Relaxed structures: Fm-3m NaCl(100) on P-421m BaTe3(001)

4 cells of NaCl(100) on 1 of BaTe3(001), with [01-1] along [100]; the film is strained by +1.5% and +1.5% in the plane and −0.4% along its normal. The learned potential PET-MAD placed the film on the substrate, for up to three pairs of terminations. DFT then relaxed up to 6 Å on each side of the interface, with the rest of the substrate held and the rest of the film rigid, and the same atoms of each slab alone.

The interface (10 Ba, 28 Cl, 28 Na and 30 Te atoms), relaxed in r2SCAN+rVV10:
96
Lattice="7.9709 0 0 0 7.9709 0 0 0 56" pbc="T T F"
Te 6.367 2.402 7.169
Te 1.576 5.581 7.17
Te 7.957 3.99 8.82
Ba 7.967 0.017 9.254
Ba 3.975 4.002 9.255
Te 3.991 0.011 10.025
Te 2.314 1.675 11.518
Te 5.655 6.306 11.517
Te 6.323 2.346 11.561
Te 1.638 5.632 11.559
Te 0 3.985 13.184
Ba 0 0 13.722
Ba 3.985 3.985 13.722
Te 3.985 0 14.259
Te 2.385 1.601 15.919
Te 5.586 6.37 15.919
Te 6.37 2.385 15.951
Te 1.601 5.586 15.951
Te 0 3.985 17.611
Ba 0 0 18.148
Ba 3.985 3.985 18.148
Te 3.985 0 18.685
Te 2.385 1.601 20.345
Te 5.586 6.37 20.345
Te 6.37 2.385 20.377
Te 1.601 5.586 20.377
Te 0 3.985 22.037
Ba 0 0 22.574
Ba 3.985 3.985 22.574
Te 3.985 0 23.112
Te 2.366 1.617 24.729
Te 5.603 6.351 24.729
Te 6.328 2.341 24.842
Te 1.643 5.627 24.83
Te 0.007 3.982 26.352
Ba 3.98 3.98 27.07
Ba 7.969 7.959 27.069
Te 3.988 7.969 27.556
Te 2.318 1.654 29.048
Te 5.644 6.301 29.05
Cl 0.022 4.037 32.046
Cl 0.02 0.051 32.157
Cl 4.005 4.033 32.157
Cl 4.01 0.051 32.266
Na 2.039 2.021 32.277
Na 5.989 2.032 32.261
Na 2.028 6.043 32.257
Na 5.979 6.052 32.277
Na 0.022 4.038 34.929
Na 0.021 0.052 34.953
Na 4.007 0.052 34.992
Cl 2.005 2.054 34.99
Cl 6.009 2.055 34.98
Na 4.007 4.037 34.951
Cl 2.006 6.022 34.978
Cl 6.009 6.021 34.99
Cl 0.021 0.054 37.745
Cl 4.007 0.054 37.745
Na 2.014 2.047 37.745
Na 5.999 2.047 37.745
Cl 0.021 4.04 37.745
Cl 4.007 4.04 37.745
Na 2.014 6.032 37.745
Na 5.999 6.032 37.745
Na 0.021 0.054 40.511
Na 4.007 0.054 40.511
Cl 2.014 2.047 40.511
Cl 5.999 2.047 40.511
Na 0.021 4.04 40.511
Na 4.007 4.04 40.511
Cl 2.014 6.032 40.511
Cl 5.999 6.032 40.511
Cl 0.021 0.054 43.276
Cl 4.007 0.054 43.276
Na 2.014 2.047 43.276
Na 5.999 2.047 43.276
Cl 0.021 4.04 43.276
Cl 4.007 4.04 43.276
Na 2.014 6.032 43.276
Na 5.999 6.032 43.276
Cl 2.015 2.045 46.029
Cl 6 2.045 46.029
Cl 2.015 6.031 46.029
Cl 6 6.031 46.029
Na 0.033 0.059 46.06
Na 4.018 0.059 46.06
Na 0.033 4.045 46.06
Na 4.018 4.045 46.06
Na 2.017 2.046 48.754
Na 6.003 2.046 48.754
Na 2.017 6.031 48.754
Na 6.003 6.031 48.754
Cl 0.024 0.051 48.857
Cl 4.009 0.051 48.857
Cl 0.024 4.036 48.857
Cl 4.009 4.036 48.857

The strained slab of Fm-3m NaCl(100) alone (28 Cl and 28 Na atoms), relaxed in r2SCAN+rVV10:
56
Lattice="7.9709 0 0 0 7.9709 0 0 0 30.24" pbc="T T F"
Cl 0.02 0.051 6.782
Cl 4.004 0.052 6.775
Cl 0.02 4.04 6.778
Cl 4.004 4.038 6.777
Na 2.013 2.039 6.882
Na 5.997 2.051 6.88
Na 2.013 6.029 6.882
Na 5.995 6.026 6.878
Na 4.013 0.05 9.567
Na 0.019 0.057 9.565
Cl 2.014 2.047 9.601
Cl 5.996 2.048 9.601
Na 0.018 4.046 9.565
Na 4.005 4.039 9.566
Cl 2.013 6.034 9.601
Cl 5.993 6.036 9.6
Cl 0.022 0.06 12.353
Cl 4.007 0.06 12.353
Na 2.014 2.052 12.353
Na 6 2.052 12.353
Cl 0.022 4.045 12.353
Cl 4.007 4.045 12.353
Na 2.014 6.038 12.353
Na 6 6.038 12.353
Na 0.022 0.06 15.119
Na 4.007 0.06 15.119
Cl 2.014 2.052 15.119
Cl 6 2.052 15.119
Na 0.022 4.045 15.119
Na 4.007 4.045 15.119
Cl 2.014 6.038 15.119
Cl 6 6.038 15.119
Cl 0.022 0.06 17.884
Cl 4.007 0.06 17.884
Na 2.014 2.052 17.884
Na 6 2.052 17.884
Cl 0.022 4.045 17.884
Cl 4.007 4.045 17.884
Na 2.014 6.038 17.884
Na 6 6.038 17.884
Cl 2.015 2.051 20.637
Cl 6.001 2.051 20.637
Cl 2.015 6.036 20.637
Cl 6.001 6.036 20.637
Na 0.033 0.065 20.668
Na 4.019 0.065 20.668
Na 0.033 4.05 20.668
Na 4.019 4.05 20.668
Na 2.018 2.051 23.363
Na 6.003 2.051 23.363
Na 2.018 6.037 23.363
Na 6.003 6.037 23.363
Cl 0.024 0.057 23.465
Cl 4.01 0.057 23.465
Cl 0.024 4.042 23.465
Cl 4.01 4.042 23.465
